Relaxed structures: P-3m1 La2O3(0001) on Fm-3m BaO(100)

6 cells of La2O3(0001) on 5 of BaO(100), with [11-20] along [011]; the film is strained by −0.6% and −4.3% in the plane and +3.3% along its normal. The learned potential PET-MAD placed the film on the substrate, for up to three pairs of terminations. DFT then relaxed up to 6 Å on each side of the interface, with the rest of the substrate held and the rest of the film rigid, and the same atoms of each slab alone.

The interface (35 Ba, 36 La and 89 O atoms), relaxed in r2SCAN+rVV10:
160
Lattice="3.9007 0 0 0 19.5034 0 0 0 50.4" pbc="T T F"
Ba 3.9 -0.001 6.957
Ba 3.9 3.899 6.957
Ba 3.9 7.8 6.957
Ba 3.9 11.701 6.957
Ba 3.9 15.601 6.957
O 1.946 1.942 7.095
O 1.946 5.843 7.095
O 1.946 9.743 7.095
O 1.946 13.644 7.095
O 1.946 17.545 7.095
O 3.893 0.004 9.629
O 3.893 3.905 9.629
O 3.893 7.806 9.629
O 3.893 11.706 9.629
O 3.893 15.607 9.629
Ba 1.953 1.954 9.687
Ba 1.953 5.855 9.687
Ba 1.953 9.755 9.687
Ba 1.953 13.656 9.687
Ba 1.953 17.557 9.687
Ba 0 0 12.467
O 1.95 1.95 12.467
Ba 0 3.901 12.467
O 1.95 5.851 12.467
Ba 0 7.801 12.467
O 1.95 9.752 12.467
Ba 0 11.702 12.467
O 1.95 13.652 12.467
Ba 0 15.603 12.467
O 1.95 17.553 12.467
O 0 0 15.225
Ba 1.95 1.95 15.225
O 0 3.901 15.225
Ba 1.95 5.851 15.225
O 0 7.801 15.225
Ba 1.95 9.752 15.225
O 0 11.702 15.225
Ba 1.95 13.652 15.225
O 0 15.603 15.225
Ba 1.95 17.553 15.225
Ba 0 0 17.983
O 1.95 1.95 17.983
Ba 0 3.901 17.983
O 1.95 5.851 17.983
Ba 0 7.801 17.983
O 1.95 9.752 17.983
Ba 0 11.702 17.983
O 1.95 13.652 17.983
Ba 0 15.603 17.983
O 1.95 17.553 17.983
Ba 1.947 5.809 20.722
Ba 1.938 9.752 20.717
Ba 1.998 13.706 20.743
Ba 1.944 1.925 20.752
O 0.011 3.935 20.774
O 3.869 7.887 20.811
O 0 11.598 20.773
O 0.04 15.575 20.804
Ba 1.957 17.56 20.786
O 3.884 0 20.859
O 1.93 1.981 23.315
O 1.851 5.914 23.292
O 1.896 13.546 23.294
O 2.139 17.453 23.351
Ba 0.123 3.857 23.515
Ba 3.743 7.637 23.517
Ba 0.013 11.821 23.478
Ba 3.741 0.019 23.588
Ba 0.157 15.645 23.581
O 2.141 9.793 24.132
O 2.875 7.604 26.219
O 0.418 11.239 26.224
O 0.752 4.411 26.312
O 2.82 14.462 26.285
O 0.686 17.636 26.337
O 2.824 1.209 26.433
La 2.381 9.94 26.355
La 2.709 3.441 27.118
La 0.899 6.674 27.098
La 0.841 13.345 27.062
La 2.66 16.589 27.071
La 0.85 0.25 27.242
O 2.751 5.525 28.583
O 0.929 8.679 28.581
O 2.57 12.309 28.586
O 0.814 15.429 28.596
O 0.829 2.357 28.651
O 2.721 18.609 28.673
La 0.824 10.97 30.025
La 2.772 7.772 30.11
La 2.751 1.229 30.225
La 0.799 4.493 30.201
La 2.725 14.203 30.178
La 0.785 17.449 30.203
O 2.759 9.975 30.801
O 0.8 0.183 30.878
O 2.751 3.433 30.89
O 0.823 6.68 30.853
O 0.773 13.158 30.858
O 2.738 16.437 30.896
O 2.749 1.208 32.658
O 0.799 4.458 32.658
O 2.749 7.709 32.658
O 0.799 10.959 32.658
O 2.749 14.21 32.658
O 0.799 17.46 32.658
La 0.8 0.169 33.355
La 2.75 3.419 33.355
La 0.8 6.67 33.355
La 2.75 9.92 33.355
La 0.8 13.171 33.355
La 2.75 16.421 33.355
O 0.798 2.308 34.905
O 2.749 5.559 34.905
O 0.798 8.809 34.905
O 2.749 12.06 34.905
O 0.798 15.31 34.905
O 2.749 18.561 34.905
La 2.751 1.197 36.453
La 0.801 4.448 36.453
La 2.751 7.698 36.453
La 0.801 10.949 36.453
La 2.751 14.199 36.453
La 0.801 17.45 36.453
O 0.801 0.158 37.152
O 2.751 3.409 37.152
O 0.801 6.659 37.152
O 2.751 9.91 37.152
O 0.801 13.16 37.152
O 2.751 16.411 37.152
O 2.751 1.184 38.919
O 0.8 4.435 38.919
O 2.751 7.686 38.919
O 0.8 10.936 38.919
O 2.751 14.187 38.919
O 0.8 17.437 38.919
La 0.798 0.14 39.631
La 2.748 3.391 39.631
La 0.798 6.642 39.631
La 2.748 9.892 39.631
La 0.798 13.143 39.631
La 2.748 16.393 39.631
O 0.803 2.269 41.175
O 2.753 5.52 41.175
O 0.803 8.77 41.175
O 2.753 12.021 41.175
O 0.803 15.271 41.175
O 2.753 18.522 41.175
La 2.75 1.114 42.751
La 0.8 4.364 42.751
La 2.75 7.615 42.751
La 0.8 10.865 42.751
La 2.75 14.116 42.751
La 0.8 17.366 42.751
O 0.802 0.066 43.441
O 2.753 3.317 43.441
O 0.802 6.567 43.441
O 2.753 9.818 43.441
O 0.802 13.069 43.441
O 2.753 16.319 43.441

The strained slab of P-3m1 La2O3(0001) alone (36 La and 54 O atoms), relaxed in r2SCAN+rVV10:
90
Lattice="3.9007 0 0 0 19.5034 0 0 0 30.24" pbc="T T F"
O 2.754 1.293 6.602
O 0.804 4.543 6.603
O 2.755 7.794 6.603
O 0.804 11.045 6.603
O 2.756 14.295 6.603
O 0.807 17.546 6.603
La 0.803 0.25 7.276
La 2.754 3.5 7.276
La 0.804 6.751 7.277
La 2.754 10.002 7.277
La 0.806 13.252 7.277
La 2.757 16.503 7.276
O 0.805 2.344 8.836
O 2.755 5.595 8.836
O 0.806 8.846 8.837
O 2.754 12.096 8.836
O 0.806 15.347 8.836
O 2.76 18.598 8.836
La 2.755 1.214 10.38
La 0.804 4.464 10.38
La 2.754 7.715 10.38
La 0.804 10.966 10.38
La 2.754 14.216 10.38
La 0.804 17.467 10.38
O 0.805 0.173 11.082
O 2.755 3.423 11.082
O 0.804 6.674 11.082
O 2.755 9.925 11.082
O 0.804 13.175 11.082
O 2.755 16.426 11.082
O 2.755 1.196 12.873
O 0.804 4.447 12.873
O 2.755 7.698 12.873
O 0.804 10.948 12.873
O 2.755 14.199 12.873
O 0.804 17.449 12.873
La 0.806 0.157 13.57
La 2.756 3.408 13.57
La 0.806 6.658 13.57
La 2.756 9.909 13.57
La 0.806 13.159 13.57
La 2.756 16.41 13.57
O 0.804 2.297 15.12
O 2.755 5.547 15.12
O 0.804 8.798 15.12
O 2.755 12.048 15.12
O 0.804 15.299 15.12
O 2.755 18.549 15.12
La 2.757 1.186 16.668
La 0.806 4.436 16.668
La 2.757 7.687 16.668
La 0.806 10.938 16.668
La 2.757 14.188 16.668
La 0.806 17.439 16.668
O 0.807 0.147 17.367
O 2.757 3.397 17.367
O 0.807 6.648 17.367
O 2.757 9.899 17.367
O 0.807 13.149 17.367
O 2.757 16.4 17.367
O 2.756 1.173 19.134
O 0.806 4.424 19.134
O 2.756 7.674 19.134
O 0.806 10.925 19.134
O 2.756 14.175 19.134
O 0.806 17.426 19.134
La 0.803 0.129 19.846
La 2.754 3.38 19.846
La 0.803 6.63 19.846
La 2.754 9.881 19.846
La 0.803 13.131 19.846
La 2.754 16.382 19.846
O 0.809 2.258 21.39
O 2.759 5.509 21.39
O 0.809 8.759 21.39
O 2.759 12.01 21.39
O 0.809 15.26 21.39
O 2.759 18.511 21.39
La 2.756 1.103 22.966
La 0.806 4.353 22.966
La 2.756 7.604 22.966
La 0.806 10.854 22.966
La 2.756 14.105 22.966
La 0.806 17.355 22.966
O 0.808 0.055 23.657
O 2.758 3.306 23.657
O 0.808 6.556 23.657
O 2.758 9.807 23.657
O 0.808 13.057 23.657
O 2.758 16.308 23.657
